Relaxed structures from a DFT study of interstitial H next to interstitial O in SiGe (F-43m)

They can include metastable forms and reference structures, such as a clean host or a free molecule. Learned potentials proposed many of the starting structures, and made any amorphous part.

A periodic cell (Ge256HOSi256, charge +1), relaxed in r2SCAN:
514
Lattice="0 0 22.1867 -22.1867 0 0 0 -22.1867 0" pbc="T T T"
Ge -16.637 -19.415 -0.001
Ge -11.095 -19.412 -0.001
Ge -5.545 -19.412 0
Ge -8.32 -16.641 0
Ge -16.64 -13.869 -0.001
Ge -11.092 -13.871 0.002
Ge -5.547 -13.867 -0.001
Ge -0.002 -13.867 -0.002
Ge -19.416 -11.096 0.001
Ge -13.864 -11.102 0.007
Ge -8.318 -11.096 0.002
Ge -2.773 -11.093 0
Ge -16.642 -8.354 0.034
Ge -11.088 -8.326 0.007
Ge -5.543 -8.321 0.002
Ge 0 -8.32 0
Ge -13.859 -5.562 0.021
Ge -8.312 -5.55 0.006
Ge -19.416 -5.549 0.004
Ge -2.77 -5.547 -0.001
Ge -16.637 -2.779 0.008
Ge -11.075 -2.779 0.022
Ge -5.541 -2.774 0.002
Ge -19.41 -0.002 -0.002
Ge -13.861 -0.002 0.006
Ge -8.305 0.001 0.015
Si -20.799 -20.8 1.382
Si -15.252 -20.801 1.387
Si -9.708 -20.801 1.386
Si -4.157 -20.8 1.381
Si -18.027 -18.027 1.383
Si -12.481 -18.026 1.386
Si -6.934 -18.027 1.385
Si -1.387 -18.026 1.381
Si -20.801 -15.253 1.382
Si -15.254 -15.256 1.384
Si -9.706 -15.256 1.387
Si -4.161 -15.253 1.385
Si -18.027 -12.482 1.386
Si -12.477 -12.486 1.39
Si -6.932 -12.482 1.388
Si -1.387 -12.48 1.385
Si -20.801 -9.707 1.386
Si -15.249 -9.729 1.408
Si -9.703 -9.712 1.392
Si -4.159 -9.708 1.388
Si -18.026 -6.937 1.391
Si -12.471 -6.945 1.402
Si -6.928 -6.937 1.391
Si -1.386 -6.934 1.386
Si -20.802 -4.161 1.388
Si -15.25 -4.167 1.394
Si -9.693 -4.168 1.402
Si -4.157 -4.162 1.387
Si -18.026 -1.388 1.387
Si -12.475 -1.39 1.393
Si -6.924 -1.389 1.393
Si -1.384 -1.387 1.381
Ge -19.414 -19.412 2.769
Ge -13.866 -19.412 2.773
Ge -8.323 -19.412 2.771
Ge -2.775 -19.411 2.767
Ge -16.641 -16.64 2.77
Ge -11.094 -16.64 2.773
Ge -5.549 -16.638 2.771
Ge -0.003 -16.637 2.767
Ge -19.416 -13.865 2.77
Ge -13.867 -13.87 2.774
Ge -8.321 -13.867 2.774
Ge -2.776 -13.865 2.771
Ge -16.642 -11.106 2.785
Ge -11.092 -11.096 2.777
Ge -5.547 -11.093 2.774
Ge -0.002 -11.092 2.772
Ge -19.416 -8.32 2.774
Ge -13.864 -8.328 2.783
Ge -8.318 -8.322 2.777
Ge -2.773 -8.319 2.773
Ge -16.64 -5.55 2.777
Ge -11.087 -5.552 2.783
Ge -5.543 -5.547 2.775
Ge -0.002 -5.547 2.773
Ge -19.414 -2.774 2.773
Ge -13.864 -2.775 2.777
Ge -8.311 -2.774 2.781
Ge -2.772 -2.772 2.77
Ge -16.64 0 2.773
Ge -11.091 0 2.776
Ge -5.543 0.002 2.771
Ge -0.001 0.001 2.769
Si -18.029 -20.798 4.156
Si -12.479 -20.799 4.159
Si -6.935 -20.8 4.154
Si -1.391 -20.799 4.152
Si -20.804 -18.023 4.152
Si -15.254 -18.025 4.156
Si -9.709 -18.026 4.159
Si -4.163 -18.025 4.155
Si -18.028 -15.25 4.154
Si -12.48 -15.254 4.16
Si -6.935 -15.253 4.159
Si -1.389 -15.251 4.155
Si -20.802 -12.477 4.156
Si -15.252 -12.486 4.164
Si -9.706 -12.482 4.162
Si -4.161 -12.479 4.159
Si -18.028 -9.706 4.159
Si -12.477 -9.712 4.167
Si -6.933 -9.708 4.162
Si -1.388 -9.706 4.159
Si -20.803 -6.934 4.159
Si -15.253 -6.936 4.163
Si -9.703 -6.937 4.167
Si -4.159 -6.934 4.161
Si -18.028 -4.161 4.159
Si -12.478 -4.162 4.162
Si -6.928 -4.162 4.166
Si -1.389 -4.161 4.157
Si -20.803 -1.386 4.155
Si -15.254 -1.387 4.159
Si -9.704 -1.387 4.161
Si -4.164 -1.388 4.153
Ge -19.419 -22.183 5.54
Ge -2.786 -22.183 5.532
Ge -16.643 -19.409 5.541
Ge -11.094 -19.413 5.546
Ge -5.553 -19.41 5.54
Ge -0.008 -19.407 5.536
Ge -19.42 -16.632 5.536
Ge -13.868 -16.639 5.545
Ge -8.324 -16.638 5.545
Ge -2.779 -16.635 5.54
Ge -16.643 -13.866 5.545
Ge -11.095 -13.866 5.547
Ge -5.55 -13.864 5.545
Ge -0.005 -13.861 5.541
Ge -19.417 -11.089 5.544
Ge -8.321 -11.093 5.548
Ge -2.776 -11.09 5.545
Ge -16.641 -8.32 5.548
Ge -5.547 -8.319 5.547
Ge -0.002 -8.318 5.546
Ge -19.416 -5.547 5.544
Ge -13.866 -5.548 5.547
Ge -2.774 -5.545 5.547
Ge -16.641 -2.773 5.544
Ge -11.091 -2.773 5.546
Ge -5.544 -2.773 5.549
Ge -0.004 -2.772 5.541
Ge -13.867 0.001 5.544
Ge -8.318 0.001 5.545
Ge -13.867 -11.096 5.551
Ge -11.092 -8.322 5.552
Ge -8.318 -5.547 5.551
Si -20.811 -20.795 6.919
Si -15.255 -20.795 6.925
Si -9.705 -20.799 6.931
Si -4.17 -20.798 6.923
Si -18.032 -18.016 6.919
Si -12.481 -18.025 6.932
Si -6.938 -18.024 6.929
Si -1.394 -18.022 6.925
Si -9.709 -15.252 6.933
Si -4.164 -15.25 6.929
Si -20.805 -15.247 6.925
Si -15.253 -15.247 6.926
Si -18.029 -12.473 6.927
Si -12.48 -12.481 6.936
Si -6.935 -12.479 6.933
Si -1.39 -12.476 6.93
Si -20.802 -9.703 6.932
Si -15.254 -9.706 6.934
Si -9.706 -9.708 6.937
Si -4.162 -9.705 6.933
Si -18.029 -6.932 6.932
Si -12.48 -6.933 6.935
Si -6.933 -6.934 6.936
Si -1.388 -6.932 6.933
Si -20.805 -4.161 6.927
Si -15.255 -4.16 6.93
Si -9.707 -4.16 6.935
Si -4.16 -4.161 6.936
Si -18.033 -1.385 6.924
Si -12.479 -1.384 6.929
Si -6.935 -1.387 6.932
Si -1.409 -1.387 6.911
Ge -16.647 -22.18 8.307
Ge -0.038 -22.175 8.283
Ge -19.428 -19.395 8.298
Ge -13.87 -19.411 8.316
Ge -8.321 -19.412 8.319
Ge -2.79 -19.404 8.306
Ge -16.65 -16.623 8.304
Ge -11.095 -16.639 8.32
Ge -5.554 -16.634 8.314
Ge -0.011 -16.629 8.309
Ge -19.421 -13.854 8.309
Ge -13.868 -13.866 8.321
Ge -8.324 -13.864 8.319
Ge -2.779 -13.86 8.315
Ge -16.642 -11.091 8.318
Ge -11.095 -11.092 8.322
Ge -5.55 -11.09 8.319
Ge -0.004 -11.086 8.316
Ge -19.414 -8.317 8.32
Ge -13.868 -8.318 8.321
Ge -8.321 -8.319 8.322
Ge -2.776 -8.317 8.319
Ge -16.642 -5.544 8.317
Ge -11.094 -5.546 8.322
Ge -5.548 -5.546 8.322
Ge -0.001 -5.545 8.319
Ge -19.421 -2.77 8.31
Ge -13.864 -2.773 8.313
Ge -8.321 -2.773 8.32
Ge -2.774 -2.772 8.32
Ge -11.091 0 8.316
Ge -5.549 0.002 8.317
Si -18.044 -20.786 9.674
Si -12.475 -20.796 9.7
Si -6.934 -20.799 9.704
Si -1.41 -20.793 9.688
Si -20.813 -18.015 9.693
Si -15.255 -18 9.681
Si -9.707 -18.025 9.705
Si -4.171 -18.02 9.699
Si -12.48 -15.253 9.707
Si -18.033 -15.235 9.692
Si -6.938 -15.249 9.704
Si -1.394 -15.246 9.701
Si -20.805 -12.471 9.701
Si -15.254 -12.477 9.704
Si -9.709 -12.479 9.707
Si -4.164 -12.475 9.705
Si -18.028 -9.705 9.705
Si -12.482 -9.704 9.707
Si -6.935 -9.705 9.708
Si -1.389 -9.701 9.705
Si -20.801 -6.931 9.706
Si -15.257 -6.931 9.706
Si -9.708 -6.932 9.708
Si -4.162 -6.932 9.707
Si -18.033 -4.157 9.7
Si -12.483 -4.157 9.707
Si -6.935 -4.16 9.708
Si -1.387 -4.161 9.708
Si -20.858 -1.388 9.651
Si -15.257 -1.382 9.687
Si -9.707 -1.386 9.707
Si -4.164 -1.386 9.703
Ge -19.507 -22.153 11
Ge -2.78 -22.183 11.087
Ge -16.666 -19.371 11.051
Ge -11.091 -19.414 11.094
Ge -5.55 -19.41 11.091
Ge -0.036 -19.391 11.067
Ge -19.431 -16.612 11.07
Ge -13.869 -16.639 11.095
Ge -8.321 -16.638 11.092
Ge -2.79 -16.627 11.084
Ge -16.643 -13.86 11.089
Ge -11.094 -13.866 11.094
Ge -5.554 -13.859 11.09
Ge -0.01 -13.853 11.085
Ge -19.416 -11.09 11.091
Ge -13.867 -11.092 11.093
Ge -8.324 -11.09 11.093
Ge -2.778 -11.086 11.09
Ge -16.639 -8.321 11.093
Ge -11.096 -8.316 11.094
Ge -5.548 -8.317 11.093
Ge 0 -8.317 11.092
Ge -19.41 -5.545 11.094
Ge -13.872 -5.54 11.093
Ge -8.321 -5.546 11.095
Ge -2.774 -5.546 11.093
Ge -16.64 -2.76 11.078
Ge -11.094 -2.775 11.095
Ge -5.547 -2.773 11.092
Ge -0.001 -2.772 11.095
Ge -13.859 -0.013 11.075
Ge -8.317 -0.001 11.092
Si -18.137 -1.371 12.348
Si -20.848 -20.778 12.449
Si -15.203 -20.725 12.408
Si -9.701 -20.799 12.478
Si -4.164 -20.798 12.477
Si -18.046 -17.987 12.459
Si -12.474 -18.025 12.481
Si -6.934 -18.025 12.478
Si -1.409 -18.01 12.471
Si -9.705 -15.252 12.479
Si -20.813 -15.235 12.473
Si -15.255 -15.246 12.475
Si -4.171 -15.244 12.477
Si -18.029 -12.476 12.477
Si -12.48 -12.479 12.479
Si -6.937 -12.475 12.479
Si -1.394 -12.471 12.477
Si -20.802 -9.705 12.478
Si -15.253 -9.708 12.481
Si -9.71 -9.704 12.481
Si -4.161 -9.701 12.48
Si -18.027 -6.937 12.479
Si -12.484 -6.931 12.483
Si -6.934 -6.932 12.481
Si -1.383 -6.928 12.479
Si -20.784 -4.153 12.485
Si -15.271 -4.161 12.483
Si -9.707 -4.161 12.485
Si -4.161 -4.16 12.479
Si -12.471 -1.38 12.486
Si -6.933 -1.387 12.48
Si -1.394 -1.385 12.473
Ge -16.996 -21.814 13.498
Ge -19.545 -19.285 13.81
Ge -0.012 -22.178 13.856
Ge -13.856 -19.402 13.889
Ge -8.317 -19.412 13.868
Ge -2.78 -19.407 13.863
Ge -16.647 -16.626 13.86
Ge -11.09 -16.637 13.869
Ge -5.549 -16.636 13.865
Ge -0.05 -16.59 13.853
Ge -19.419 -13.859 13.863
Ge -13.867 -13.864 13.866
Ge -8.319 -13.865 13.867
Ge -2.794 -13.846 13.862
Ge -16.64 -11.093 13.866
Ge -11.092 -11.095 13.867
Ge -5.551 -11.085 13.865
Ge -0.003 -11.089 13.865
Ge -19.413 -8.322 13.867
Ge -13.863 -8.325 13.869
Ge -8.317 -8.323 13.867
Ge -2.77 -8.315 13.866
Ge -16.634 -5.562 13.872
Ge -11.079 -5.563 13.872
Ge -22.179 -5.541 13.867
Ge -5.545 -5.547 13.867
Ge -19.392 -2.754 13.878
Ge -13.829 -2.816 13.854
Ge -8.315 -2.776 13.868
Ge -2.775 -2.772 13.865
Ge -11.078 -0.003 13.87
Ge -5.547 0.001 13.866
O -16.347 -0.784 14.918
Si -1.394 -20.794 15.25
Si -18.176 -20.617 15.201
Si -15.257 -18.008 15.248
Si -1.386 -4.158 15.249
Si -20.809 -1.38 15.24
Si -12.466 -20.815 15.258
Si -6.932 -20.8 15.254
Si -20.875 -17.952 15.256
Si -9.705 -18.028 15.254
Si -4.164 -18.023 15.252
Si -6.935 -15.252 15.253
Si -18.033 -15.244 15.251
Si -12.479 -15.25 15.251
Si -1.417 -15.223 15.254
Si -20.804 -12.475 15.252
Si -15.254 -12.479 15.253
Si -9.705 -12.48 15.254
Si -4.171 -12.468 15.254
Si -18.027 -9.708 15.254
Si -12.476 -9.712 15.256
Si -6.933 -9.705 15.255
Si -1.387 -9.704 15.253
Si -20.796 -6.934 15.253
Si -15.247 -6.946 15.262
Si -9.697 -6.945 15.262
Si -4.158 -6.932 15.253
Si -17.994 -4.168 15.268
Si -12.453 -4.188 15.276
Si -6.93 -4.163 15.256
Si -9.697 -1.392 15.26
Si -4.161 -1.386 15.252
Si -15.015 -1.679 15.565
H -17.082 -0.799 15.561
Ge -16.639 -19.409 16.615
Ge -11.089 -19.415 16.645
Ge -5.547 -19.412 16.64
Ge -0.003 -19.412 16.635
Ge -19.42 -16.63 16.636
Ge -13.864 -16.633 16.64
Ge -8.319 -16.64 16.641
Ge -2.775 -16.639 16.639
Ge -16.641 -13.864 16.639
Ge -11.091 -13.866 16.64
Ge -5.546 -13.868 16.64
Ge -0.004 -13.861 16.639
Ge -19.415 -11.093 16.641
Ge -13.864 -11.096 16.642
Ge -8.313 -11.099 16.641
Ge -2.773 -11.091 16.64
Ge -16.638 -8.328 16.646
Ge -11.079 -8.338 16.646
Ge -5.542 -8.321 16.641
Ge 0.002 -8.319 16.641
Ge -8.309 -5.554 16.644
Ge -19.407 -5.548 16.641
Ge -2.77 -5.545 16.639
Ge -5.544 -2.774 16.641
Ge 0.001 -2.772 16.637
Ge -19.398 0 16.605
Ge -8.314 -0.001 16.645
Ge -2.774 0.002 16.638
Ge -13.843 -5.585 16.66
Ge -11.07 -2.785 16.655
Ge -13.771 -0.019 16.721
Ge -16.576 -2.977 16.82
Si -20.782 -20.797 18.019
Si -15.257 -20.82 18.013
Si -9.7 -20.804 18.033
Si -4.16 -20.799 18.026
Si -18.027 -18.026 18.018
Si -12.481 -18.028 18.024
Si -6.932 -18.026 18.027
Si -1.388 -18.027 18.028
Si -15.254 -15.25 18.025
Si -9.707 -15.255 18.026
Si -4.161 -15.254 18.028
Si -20.804 -15.247 18.028
Si -18.028 -12.479 18.027
Si -12.478 -12.482 18.028
Si -6.93 -12.485 18.029
Si -1.389 -12.478 18.027
Si -20.802 -9.709 18.028
Si -15.25 -9.714 18.032
Si -9.696 -9.719 18.033
Si -4.158 -9.707 18.028
Si -12.456 -6.962 18.043
Si -18.023 -6.945 18.035
Si -6.925 -6.939 18.031
Si -1.385 -6.933 18.025
Si -20.799 -4.163 18.02
Si -9.69 -4.174 18.039
Si -4.156 -4.16 18.026
Si -17.988 -1.406 18.027
Si -6.929 -1.389 18.03
Si -1.385 -1.385 18.022
Si -12.412 -1.414 18.096
Si -15.19 -4.301 18.173
Ge -19.404 -19.412 19.412
Ge -13.872 -19.418 19.402
Ge -8.316 -19.412 19.416
Ge -2.774 -19.413 19.413
Ge -16.64 -16.639 19.408
Ge -11.093 -16.642 19.413
Ge -5.546 -16.64 19.414
Ge 0 -16.639 19.411
Ge -19.415 -13.864 19.414
Ge -13.865 -13.867 19.414
Ge -8.319 -13.87 19.414
Ge -2.774 -13.867 19.412
Ge -16.64 -11.097 19.417
Ge -11.088 -11.101 19.418
Ge -5.544 -11.095 19.414
Ge -0.002 -11.093 19.415
Ge -19.416 -8.327 19.417
Ge -13.86 -8.337 19.426
Ge -8.313 -8.325 19.417
Ge -2.771 -8.32 19.414
Ge -11.081 -5.557 19.425
Ge -5.54 -5.548 19.415
Ge 0.002 -5.548 19.413
Ge -19.41 -2.78 19.405
Ge -8.309 -2.777 19.422
Ge -2.769 -2.772 19.412
Ge -22.177 -0.001 19.403
Ge -16.628 -0.008 19.422
Ge -5.544 0 19.414
Ge -16.644 -5.629 19.496
Ge -13.835 -2.794 19.46
Ge -11.054 -0.001 19.457
Si -18.023 -20.803 20.799
Si -12.481 -20.802 20.8
Si -6.93 -20.801 20.802
Si -1.38 -20.799 20.792
Si -20.799 -18.026 20.796
Si -15.255 -18.03 20.794
Si -9.707 -18.028 20.8
Si -4.16 -18.026 20.8
Si -18.028 -15.254 20.796
Si -12.48 -15.255 20.799
Si -6.933 -15.255 20.801
Si -1.388 -15.253 20.798
Si -20.803 -12.48 20.801
Si -15.252 -12.483 20.802
Si -9.703 -12.486 20.803
Si -4.159 -12.481 20.8
Si -18.026 -9.713 20.805
Si -12.472 -9.72 20.809
Si -6.929 -9.711 20.803
Si -1.387 -9.706 20.8
Si -20.8 -6.935 20.8
Si -9.696 -6.943 20.809
Si -4.156 -6.935 20.801
Si -18.023 -4.167 20.808
Si -12.454 -4.18 20.835
Si -6.925 -4.165 20.805
Si -1.384 -4.16 20.798
Si -20.793 -1.387 20.795
Si -15.243 -1.397 20.813
Si -9.68 -1.396 20.828
Si -4.156 -1.387 20.799
Si -15.24 -6.988 20.855
Ge 0.002 -19.413 22.183
Ge -19.413 -16.64 22.184
Ge -13.867 -16.643 22.183
Ge -2.774 -16.639 22.184
Ge -22.182 -2.774 22.182
Ge -2.767 0.001 22.181
